Relaxed structures from a DFT study of an O vacancy in a stack of monoclinic HfO2(010) between Pt(111) electrodes

They can include metastable forms and reference structures, such as a clean host or a free molecule. Learned potentials proposed many of the starting structures, and made any amorphous part.

A periodic cell (Hf56O111Pt80), relaxed in r2SCAN:
247
Lattice="10.9768 0 0 3.1423 9.7328 0 -0.1696 0.1661 30.4492" pbc="T T T"
Pt 6.263 4.587 -0.002
Pt 11.881 4.747 0.01
Pt 6.681 9.641 0.015
Pt 9.366 9.608 0.038
Pt 12.028 9.557 0.031
Pt 7.585 2.176 0.079
Pt 10.321 2.302 0.064
Pt 9.085 4.785 0.068
Pt 5.183 7.133 0.109
Pt 10.602 7.235 0.05
Pt 3.83 9.66 0.123
Pt 2.388 7.173 0.187
Pt 2.208 3.918 2.24
Pt 4.954 3.875 2.242
Pt 0.757 1.521 2.329
Pt 3.499 1.479 2.253
Pt 7.714 3.875 2.336
Pt 3.731 6.309 2.314
Pt 6.479 6.313 2.28
Pt 5.185 8.812 2.318
Pt 6.199 1.455 2.386
Pt 8.973 1.461 2.449
Pt 10.452 3.918 2.353
Pt 9.202 6.34 2.364
Pt 11.938 6.361 2.408
Pt 7.934 8.762 2.371
Pt 13.41 8.786 2.438
Pt 10.663 8.798 2.462
Pt 3.585 3.046 4.511
Pt 5.077 5.477 4.54
Pt 2.121 0.624 4.617
Pt 6.34 3.033 4.599
Pt 11.827 3.058 4.624
Pt 2.351 5.49 4.598
Pt 7.826 5.504 4.583
Pt 6.537 7.925 4.578
Pt 4.857 0.617 4.656
Pt 10.36 0.629 4.717
Pt 9.091 3.071 4.688
Pt 10.578 5.503 4.679
Pt 3.81 7.924 4.657
Pt 9.309 7.946 4.67
Pt 12.067 7.94 4.722
Pt 7.625 0.642 4.784
Pt 3.703 4.661 6.79
Pt 6.496 4.669 6.781
Pt 5.187 7.099 6.843
Pt 2.224 2.185 6.883
Pt 4.951 2.194 6.864
Pt 9.227 4.663 6.945
Pt 11.93 4.656 6.915
Pt 7.976 7.072 6.871
Pt 6.622 9.456 6.918
Pt 10.461 2.212 7.003
Pt 7.757 2.263 7.018
Pt 2.463 7.09 7.015
Pt 10.686 7.117 6.969
Pt 3.882 9.495 6.968
Pt 9.373 9.537 7.027
Pt 12.133 9.518 7.088
Pt 5.122 3.871 8.987
Pt 2.373 3.854 9.06
Pt 6.527 6.266 9.088
Pt 0.757 1.254 9.202
Pt 3.569 1.282 9.157
Pt 6.374 1.469 9.237
Pt 3.806 6.317 9.242
Pt 7.878 3.969 9.293
Pt 12.059 6.269 9.297
Pt 7.931 8.55 9.251
Pt 10.728 8.709 9.325
Pt 10.568 3.851 9.442
Pt 9.387 6.28 9.442
Pt 5.201 8.624 9.452
Pt 13.458 8.658 9.544
Pt 9.075 1.406 9.551
O 2.482 3.707 11.088
O 3.624 0.996 11.213
O 0.918 1.248 11.247
O 4.319 6.069 11.236
O 6.47 1.862 11.276
O 7.652 4.665 11.427
O 10.258 8.843 11.416
O 7.744 8.006 11.503
Hf 11.604 3.126 11.698
Hf 6.296 6.274 11.808
Hf 8.15 2.789 11.926
Hf 12.298 8.823 11.917
Hf 5.355 0.306 11.981
Hf 9.529 6.957 12.167
Hf 5.305 9.688 12.208
Hf 3.476 4.712 12.478
O 11.639 7.119 12.704
O 10.034 2.52 12.873
O 5.466 4.839 13.054
O 2.984 8.996 13.235
O 8.53 0.529 13.291
O 5.412 7.777 13.292
O 1.449 4.11 13.38
O 3.822 0.088 13.462
O 10.028 5.4 13.457
O 7.741 6.474 13.462
O 5.966 1.523 13.613
O 3.812 3.045 13.602
O 1.424 1.27 13.672
O 9.327 8.531 13.702
O 7.72 3.46 13.832
O 2.946 6.121 13.801
Hf 10.393 1.052 14.29
Hf 11.893 5.872 14.381
Hf 5.684 3.405 14.483
Hf 7.346 8.213 14.548
Hf 6.994 0.382 14.783
Hf 3.851 7.619 14.764
Hf 2.31 2.669 14.907
Hf 8.533 5.032 14.865
O 12.598 7.536 15.454
O 11.21 2.458 15.571
O 6.512 4.924 15.616
O 8.774 0.611 15.93
O 5.769 8.071 15.91
O 8.499 9.487 15.93
O 1.811 4.45 15.982
O 10.439 5.66 15.97
O 3.431 9.327 15.959
O 6.543 2.039 16.072
O 4.202 3.213 16.054
O 8.115 6.804 16.073
O 2.725 1.184 16.272
O 4.11 6.223 16.337
O 8.889 3.688 16.39
Hf 10.906 3.831 17.015
Hf 6.138 6.277 17.047
Hf 4.681 1.391 17.077
Hf 12.625 8.75 17.076
Hf 8.066 2.204 17.525
Hf 3.344 4.643 17.459
Hf 4.983 9.502 17.467
Hf 9.527 6.889 17.576
O 11.553 7.273 18.013
O 10.085 2.312 18.155
O 5.332 4.809 18.205
O 6.943 9.652 18.211
O 1.448 4.074 18.501
O 3.082 8.933 18.502
O 8.509 0.353 18.556
O 6.162 1.613 18.581
O 3.806 2.826 18.61
O 10.052 5.241 18.625
O 7.698 6.447 18.571
O 5.38 7.713 18.591
O 1.469 1.148 18.917
O 2.979 6.049 18.916
O 9.306 8.411 18.906
O 7.713 3.555 18.978
Hf 11.977 5.876 19.621
Hf 10.435 0.987 19.656
Hf 5.689 3.419 19.662
Hf 7.28 8.276 19.663
Hf 6.968 0.209 20.079
Hf 2.284 2.645 20.072
Hf 3.846 7.517 20.076
Hf 8.514 5.058 20.152
O 11.244 2.497 20.742
O 12.76 7.429 20.686
O 6.513 4.925 20.792
O 8.105 9.79 20.757
O 8.871 0.789 21.079
O 4.171 3.232 21.116
O 1.808 4.474 21.14
O 10.441 5.682 21.101
O 5.749 8.087 21.105
O 6.51 1.99 21.243
O 8.091 6.871 21.223
O 3.409 9.314 21.168
O 2.631 1.274 21.539
O 8.889 3.673 21.531
O 4.154 6.157 21.523
O 10.417 8.613 21.58
Hf 10.88 3.871 22.223
Hf 12.46 8.759 22.239
Hf 4.636 1.434 22.272
Hf 6.171 6.324 22.264
Hf 3.329 4.629 22.648
Hf 8.047 2.173 22.717
Hf 9.639 7.108 22.703
Hf 4.94 9.5 22.678
O 10.082 2.336 23.334
O 11.668 7.215 23.33
O 5.318 4.811 23.356
O 7.001 9.617 23.363
O 3.786 2.842 23.717
O 1.432 4.052 23.687
O 10.056 5.277 23.7
O 7.73 6.579 23.737
O 5.355 7.697 23.724
O 3.023 8.905 23.669
O 8.488 0.39 23.765
O 6.159 1.6 23.839
O 7.667 3.646 24.004
O 1.502 1.108 24.144
O 2.979 5.995 24.101
O 9.413 8.369 24.333
Hf 10.426 0.965 24.812
Hf 5.673 3.436 24.811
Hf 11.956 5.837 24.802
Hf 7.345 8.342 24.897
Hf 8.502 5.14 25.182
Hf 3.858 7.465 25.219
Hf 2.299 2.67 25.291
Hf 7.039 0.198 25.479
O 6.538 4.96 25.853
O 11.274 2.42 25.958
O 12.839 7.191 26.113
O 8.168 9.812 26.054
O 8.92 0.702 26.215
O 4.194 3.121 26.208
O 10.341 5.675 26.172
O 5.737 8.111 26.183
O 8.904 3.53 26.323
O 3.404 9.212 26.256
O 1.741 4.414 26.357
O 8.066 6.883 26.582
O 6.549 2.01 26.712
O 4.23 6.025 26.654
O 2.604 1.325 26.767
O 10.574 8.523 27.082
Hf 10.689 3.794 27.336
Hf 6.189 6.292 27.434
Hf 4.559 1.523 27.477
Hf 12.647 8.984 27.543
Hf 2.607 5.612 27.834
Hf 4.991 9.425 27.754
Hf 9.774 6.818 27.949
Hf 7.766 3.148 28.01
O 6.325 4.551 28.39
O 8.946 4.94 28.367
O 11.488 5.449 28.368
O 6.901 9.619 28.444
O 9.708 2.473 28.493
O 2.247 7.385 28.6
O 5.049 7.536 28.553
O 3.236 9.887 28.579
Pt 4.719 2.388 30.103
Pt 3.416 4.783 30.199
Pt 1.981 2.472 30.29
Pt 7.76 7.35 30.353

A periodic cell (Hf56O111Pt80), relaxed in r2SCAN:
247
Lattice="10.9768 0 0 3.1423 9.7328 0 -0.1696 0.1661 30.4492" pbc="T T T"
Pt 11.863 4.731 0.008
Pt 12.012 9.539 0.026
Pt 6.668 9.623 0.012
Pt 9.352 9.586 0.017
Pt 7.567 2.154 0.057
Pt 10.301 2.284 0.058
Pt 9.069 4.774 0.051
Pt 5.168 7.116 0.108
Pt 10.591 7.216 0.053
Pt 3.815 9.642 0.126
Pt 2.377 7.158 0.192
Pt 4.937 3.844 2.236
Pt 2.195 3.891 2.245
Pt 3.476 1.446 2.258
Pt 0.736 1.492 2.33
Pt 7.7 3.848 2.308
Pt 10.441 3.895 2.336
Pt 3.72 6.282 2.312
Pt 6.465 6.289 2.276
Pt 9.187 6.314 2.348
Pt 5.166 8.782 2.322
Pt 6.175 1.419 2.361
Pt 8.953 1.432 2.426
Pt 11.926 6.337 2.409
Pt 7.916 8.732 2.369
Pt 13.39 8.752 2.443
Pt 10.643 8.769 2.461
Pt 3.57 3.013 4.513
Pt 5.059 5.449 4.535
Pt 2.103 0.591 4.619
Pt 6.324 3.002 4.564
Pt 9.084 3.043 4.642
Pt 11.815 3.028 4.625
Pt 2.347 5.458 4.601
Pt 7.815 5.479 4.558
Pt 6.518 7.893 4.587
Pt 4.839 0.583 4.657
Pt 7.595 0.578 4.74
Pt 10.335 0.589 4.699
Pt 10.586 5.483 4.655
Pt 3.794 7.89 4.664
Pt 9.286 7.908 4.676
Pt 12.05 7.894 4.742
Pt 3.698 4.627 6.8
Pt 6.489 4.629 6.753
Pt 2.217 2.151 6.885
Pt 4.94 2.161 6.858
Pt 7.719 2.164 6.897
Pt 9.235 4.636 6.87
Pt 11.923 4.616 6.925
Pt 7.949 7.043 6.874
Pt 5.175 7.057 6.86
Pt 6.606 9.423 6.933
Pt 10.442 2.179 6.969
Pt 2.451 7.046 7.029
Pt 10.673 7.084 6.982
Pt 3.867 9.454 6.956
Pt 9.354 9.506 7.059
Pt 12.12 9.465 7.08
Pt 5.107 3.822 8.995
Pt 2.349 3.815 9.072
Pt 7.837 3.809 9.082
Pt 6.525 6.171 9.117
Pt 0.765 1.212 9.171
Pt 3.591 1.254 9.158
Pt 6.391 1.423 9.284
Pt 9.337 6.194 9.329
Pt 12.03 6.21 9.309
Pt 3.794 6.283 9.255
Pt 7.912 8.495 9.271
Pt 10.706 8.651 9.339
Pt 9.084 1.363 9.447
Pt 10.515 3.785 9.478
Pt 5.206 8.581 9.461
Pt 13.441 8.621 9.545
O 2.5 3.685 11.096
O 3.684 1.026 11.208
O 0.925 1.204 11.203
O 4.301 6.133 11.249
O 6.64 1.956 11.328
O 10.257 8.813 11.413
O 7.74 8.059 11.5
O 8.04 5.191 11.639
Hf 11.642 3.069 11.728
Hf 8.234 3.165 11.797
Hf 6.29 6.386 11.859
Hf 5.442 0.375 11.979
Hf 12.287 8.767 11.95
Hf 9.437 6.9 12.189
Hf 5.354 9.707 12.19
Hf 3.485 4.744 12.456
O 11.63 7.061 12.681
O 9.968 2.517 12.805
O 5.511 4.827 12.965
O 3.016 9.007 13.23
O 5.402 7.827 13.284
O 8.565 0.405 13.383
O 1.444 4.132 13.377
O 3.843 0.134 13.456
O 10.012 5.427 13.537
O 1.409 1.359 13.592
O 5.975 1.537 13.639
O 3.826 3.09 13.601
O 7.702 6.598 13.593
O 9.341 8.564 13.706
O 7.719 3.536 13.781
O 2.965 6.125 13.818
Hf 10.386 1.058 14.269
Hf 11.892 5.886 14.401
Hf 5.704 3.427 14.461
Hf 7.375 8.318 14.622
Hf 7.023 0.397 14.793
Hf 3.851 7.648 14.761
Hf 2.315 2.703 14.897
Hf 8.505 5.08 14.902
O 12.595 7.566 15.45
O 11.203 2.482 15.551
O 6.483 4.951 15.616
O 5.756 8.097 15.92
O 3.428 9.363 15.947
O 8.778 0.655 15.974
O 1.81 4.467 15.981
O 10.442 5.691 16.01
O 8.537 9.51 15.977
O 6.547 2.081 16.073
O 4.2 3.239 16.051
O 8.099 6.834 16.137
O 2.735 1.193 16.243
O 8.88 3.715 16.4
O 4.102 6.254 16.355
Hf 10.902 3.845 17.013
Hf 4.686 1.435 17.084
Hf 6.133 6.304 17.061
Hf 12.627 8.773 17.082
Hf 8.066 2.219 17.529
Hf 3.348 4.666 17.458
Hf 4.986 9.529 17.464
Hf 9.532 6.905 17.605
O 11.562 7.298 18.029
O 10.087 2.332 18.158
O 5.334 4.829 18.214
O 6.942 9.681 18.212
O 1.452 4.093 18.5
O 3.087 8.954 18.5
O 8.515 0.372 18.577
O 6.167 1.632 18.585
O 3.812 2.843 18.611
O 10.057 5.255 18.646
O 7.695 6.463 18.604
O 5.382 7.74 18.596
O 1.469 1.175 18.913
O 2.983 6.063 18.927
O 9.307 8.432 18.926
O 7.717 3.573 18.992
Hf 11.982 5.892 19.627
Hf 10.435 1.006 19.659
Hf 5.696 3.439 19.669
Hf 7.281 8.302 19.667
Hf 6.973 0.229 20.089
Hf 2.287 2.665 20.072
Hf 3.849 7.535 20.08
Hf 8.515 5.078 20.163
O 11.247 2.515 20.746
O 12.765 7.447 20.693
O 6.515 4.938 20.808
O 8.107 9.813 20.764
O 8.876 0.808 21.091
O 4.173 3.249 21.12
O 1.811 4.49 21.144
O 10.445 5.702 21.114
O 5.751 8.104 21.111
O 8.092 6.891 21.238
O 3.413 9.334 21.168
O 6.513 2.009 21.251
O 2.632 1.292 21.541
O 8.893 3.689 21.541
O 4.157 6.175 21.529
O 10.42 8.632 21.589
Hf 10.883 3.885 22.227
Hf 12.463 8.775 22.243
Hf 4.637 1.452 22.276
Hf 6.174 6.341 22.27
Hf 8.051 2.189 22.722
Hf 3.333 4.644 22.651
Hf 9.642 7.122 22.707
Hf 4.942 9.516 22.679
O 10.085 2.352 23.342
O 11.67 7.232 23.338
O 5.317 4.831 23.369
O 7.002 9.633 23.367
O 3.789 2.857 23.722
O 1.435 4.065 23.691
O 10.06 5.291 23.707
O 7.73 6.589 23.747
O 5.359 7.715 23.73
O 3.026 8.919 23.671
O 8.49 0.404 23.771
O 6.161 1.613 23.846
O 7.665 3.663 24.007
O 1.504 1.121 24.147
O 2.978 6.01 24.103
O 9.412 8.382 24.336
Hf 10.427 0.976 24.814
Hf 5.674 3.449 24.816
Hf 11.957 5.848 24.803
Hf 7.345 8.354 24.897
Hf 8.504 5.151 25.185
Hf 3.864 7.473 25.22
Hf 2.302 2.68 25.295
Hf 7.04 0.211 25.477
O 6.546 4.963 25.87
O 11.28 2.424 25.965
O 12.843 7.199 26.119
O 8.169 9.819 26.059
O 8.921 0.708 26.218
O 4.194 3.128 26.214
O 10.343 5.684 26.177
O 5.74 8.116 26.19
O 8.911 3.534 26.315
O 3.407 9.22 26.256
O 1.741 4.424 26.359
O 8.068 6.893 26.585
O 6.547 2.019 26.706
O 4.234 6.03 26.654
O 2.603 1.332 26.772
O 10.575 8.528 27.082
Hf 10.689 3.798 27.335
Hf 6.195 6.301 27.445
Hf 4.557 1.525 27.479
Hf 12.647 8.982 27.537
Hf 2.61 5.618 27.832
Hf 4.988 9.429 27.754
Hf 9.772 6.828 27.943
Hf 7.764 3.155 27.998
O 6.312 4.549 28.392
O 8.939 4.944 28.359
O 11.487 5.446 28.374
O 6.897 9.617 28.442
O 9.703 2.473 28.487
O 2.232 7.384 28.606
O 5.035 7.537 28.554
O 3.231 9.881 28.583
Pt 4.702 2.373 30.108
Pt 3.399 4.768 30.2
Pt 1.965 2.454 30.306
Pt 7.746 7.336 30.333
Pt 6.08 4.736 30.442

A periodic cell (Hf56O112Pt80), relaxed in r2SCAN:
248
Lattice="10.9768 0 0 3.1423 9.7328 0 -0.1696 0.1661 30.4492" pbc="T T T"
Pt 6.247 4.574 0
Pt 11.851 4.736 0.002
Pt 9.064 4.782 0.046
Pt 10.573 7.217 0.049
Pt 6.654 9.629 0.015
Pt 9.34 9.592 0.034
Pt 7.555 2.161 0.062
Pt 10.295 2.287 0.05
Pt 5.146 7.114 0.104
Pt 12 9.546 0.089
Pt 3.806 9.64 0.108
Pt 2.358 7.155 0.198
Pt 4.933 3.84 2.242
Pt 2.194 3.89 2.247
Pt 3.473 1.446 2.266
Pt 0.732 1.49 2.314
Pt 7.698 3.849 2.303
Pt 10.441 3.895 2.323
Pt 3.718 6.279 2.309
Pt 6.459 6.287 2.275
Pt 5.163 8.782 2.309
Pt 6.175 1.417 2.374
Pt 8.951 1.434 2.428
Pt 9.182 6.314 2.35
Pt 11.923 6.336 2.41
Pt 7.912 8.736 2.379
Pt 13.388 8.747 2.444
Pt 10.637 8.761 2.474
Pt 3.574 3.005 4.523
Pt 5.059 5.441 4.533
Pt 2.103 0.586 4.608
Pt 6.324 2.995 4.566
Pt 9.082 3.039 4.626
Pt 11.815 3.024 4.614
Pt 2.347 5.45 4.601
Pt 7.812 5.473 4.553
Pt 10.586 5.478 4.644
Pt 3.789 7.881 4.648
Pt 6.516 7.888 4.582
Pt 4.84 0.573 4.674
Pt 7.593 0.57 4.748
Pt 10.335 0.586 4.683
Pt 9.286 7.903 4.685
Pt 12.045 7.886 4.755
Pt 6.487 4.614 6.749
Pt 3.699 4.614 6.803
Pt 9.233 4.625 6.849
Pt 5.171 7.043 6.838
Pt 2.223 2.142 6.881
Pt 4.944 2.146 6.871
Pt 7.721 2.158 6.891
Pt 10.447 2.177 6.942
Pt 11.924 4.608 6.918
Pt 7.943 7.035 6.869
Pt 3.862 9.442 6.926
Pt 6.608 9.415 6.938
Pt 2.449 7.032 7.024
Pt 10.666 7.07 6.995
Pt 9.352 9.491 7.083
Pt 12.117 9.453 7.074
Pt 5.109 3.809 9
Pt 0.773 1.221 9.132
Pt 2.356 3.803 9.069
Pt 7.855 3.798 9.079
Pt 6.52 6.153 9.095
Pt 3.612 1.238 9.173
Pt 3.797 6.274 9.248
Pt 6.405 1.428 9.285
Pt 9.336 6.151 9.29
Pt 12.029 6.197 9.3
Pt 7.908 8.464 9.292
Pt 9.095 1.35 9.384
Pt 5.197 8.578 9.385
Pt 10.689 8.64 9.356
Pt 10.546 3.753 9.469
Pt 13.432 8.614 9.518
O 0.919 1.186 11.136
O 2.459 3.694 11.077
O 3.667 0.99 11.189
O 4.322 6.138 11.226
O 6.647 1.939 11.304
O 7.751 8.044 11.425
O 10.284 8.827 11.402
O 8.099 5.207 11.575
Hf 11.647 3.011 11.815
Hf 8.2 3.185 11.852
Hf 6.311 6.363 11.867
Hf 5.443 0.381 12.048
Hf 12.317 8.774 12.003
Hf 9.45 6.929 12.238
Hf 5.283 9.699 12.223
Hf 3.519 4.712 12.431
O 9.907 2.462 12.748
O 11.644 7.08 12.705
O 5.563 4.747 12.88
O 3.097 9.052 13.17
O 5.425 7.796 13.258
O 3.77 0.155 13.413
O 1.464 4.141 13.371
O 8.567 0.3 13.468
O 1.389 1.47 13.503
O 10.027 5.429 13.525
O 7.708 6.58 13.545
O 6.017 1.513 13.649
O 3.841 3.088 13.602
O 9.254 8.588 13.634
O 7.745 3.565 13.785
O 3.019 6.097 13.76
Hf 10.364 1.051 14.341
Hf 11.926 5.868 14.409
Hf 5.725 3.375 14.469
Hf 7.303 8.324 14.586
Hf 3.847 7.604 14.807
Hf 2.314 2.73 14.919
Hf 8.526 5.119 14.936
Hf 7.03 0.298 14.953
O 12.777 7.485 15.421
O 11.192 2.567 15.493
O 6.492 4.966 15.585
O 8.218 9.704 15.797
O 8.902 0.862 15.928
O 5.719 8.108 15.915
O 3.407 9.396 15.891
O 4.205 3.241 16.042
O 1.838 4.493 15.984
O 10.476 5.683 15.975
O 6.551 2.055 16.095
O 8.104 6.885 16.098
O 2.617 1.278 16.311
O 8.869 3.772 16.43
O 4.132 6.235 16.361
O 10.497 8.565 16.358
Hf 10.901 3.885 17.031
Hf 12.481 8.757 16.99
Hf 4.641 1.45 17.092
Hf 6.175 6.312 17.063
Hf 8.081 2.238 17.523
Hf 3.369 4.67 17.473
Hf 9.663 7.084 17.505
Hf 4.927 9.524 17.461
O 11.712 7.212 18.122
O 10.108 2.359 18.155
O 5.378 4.808 18.18
O 6.915 9.679 18.203
O 1.466 4.078 18.503
O 3.041 8.949 18.467
O 8.514 0.418 18.587
O 6.157 1.644 18.592
O 3.809 2.866 18.629
O 10.092 5.299 18.62
O 7.719 6.511 18.572
O 5.369 7.732 18.587
O 1.463 1.149 18.943
O 7.734 3.579 19.005
O 3.044 6 18.991
O 9.328 8.439 18.992
Hf 10.42 0.993 19.62
Hf 11.992 5.874 19.627
Hf 7.287 8.31 19.644
Hf 5.709 3.452 19.661
Hf 6.976 0.254 20.081
Hf 2.277 2.662 20.064
Hf 8.548 5.125 20.094
Hf 3.842 7.543 20.059
O 11.236 2.515 20.736
O 12.782 7.429 20.727
O 6.523 4.969 20.778
O 8.102 9.835 20.765
O 8.881 0.818 21.097
O 4.184 3.258 21.127
O 10.456 5.717 21.123
O 5.757 8.117 21.105
O 1.816 4.463 21.172
O 8.101 6.905 21.237
O 3.41 9.344 21.17
O 6.517 2.031 21.263
O 8.896 3.727 21.531
O 4.171 6.195 21.549
O 2.636 1.305 21.553
O 10.427 8.651 21.606
Hf 10.885 3.884 22.198
Hf 6.187 6.343 22.237
Hf 12.468 8.777 22.221
Hf 4.642 1.461 22.257
Hf 3.344 4.648 22.631
Hf 4.945 9.52 22.65
Hf 8.068 2.211 22.692
Hf 9.651 7.126 22.685
O 10.093 2.365 23.338
O 5.334 4.841 23.369
O 11.674 7.247 23.36
O 7.008 9.648 23.368
O 3.795 2.87 23.727
O 1.434 4.064 23.705
O 10.07 5.297 23.714
O 5.379 7.728 23.73
O 3.03 8.914 23.671
O 8.497 0.426 23.769
O 7.736 6.592 23.751
O 6.166 1.617 23.86
O 7.671 3.664 24.013
O 1.505 1.12 24.143
O 2.978 6.008 24.105
O 9.412 8.391 24.337
Hf 10.43 0.982 24.784
Hf 5.674 3.455 24.796
Hf 11.956 5.838 24.776
Hf 7.35 8.365 24.868
Hf 8.511 5.154 25.164
Hf 3.886 7.475 25.178
Hf 2.305 2.68 25.277
Hf 7.043 0.235 25.438
O 6.559 4.946 25.887
O 11.281 2.416 25.967
O 12.859 7.175 26.145
O 8.174 9.819 26.063
O 8.928 0.704 26.208
O 4.201 3.119 26.214
O 10.353 5.673 26.186
O 5.756 8.111 26.192
O 3.419 9.206 26.235
O 8.915 3.542 26.325
O 1.744 4.415 26.371
O 4.246 6.03 26.635
O 8.081 6.887 26.601
O 6.555 2.013 26.726
O 2.602 1.329 26.773
O 10.593 8.518 27.075
Hf 10.696 3.785 27.325
Hf 6.195 6.299 27.419
Hf 4.561 1.516 27.459
Hf 12.665 8.94 27.461
Hf 4.986 9.423 27.737
Hf 2.615 5.637 27.797
Hf 9.786 6.825 27.909
Hf 7.76 3.169 27.985
O 6.304 4.56 28.411
O 8.933 4.954 28.379
O 11.492 5.426 28.386
O 9.691 2.474 28.492
O 6.888 9.619 28.456
O 2.195 7.381 28.628
O 5.033 7.526 28.555
O 3.216 9.853 28.568
Pt 4.692 2.382 30.126
Pt 3.39 4.78 30.2
Pt 1.961 2.463 30.321
Pt 7.729 7.347 30.374
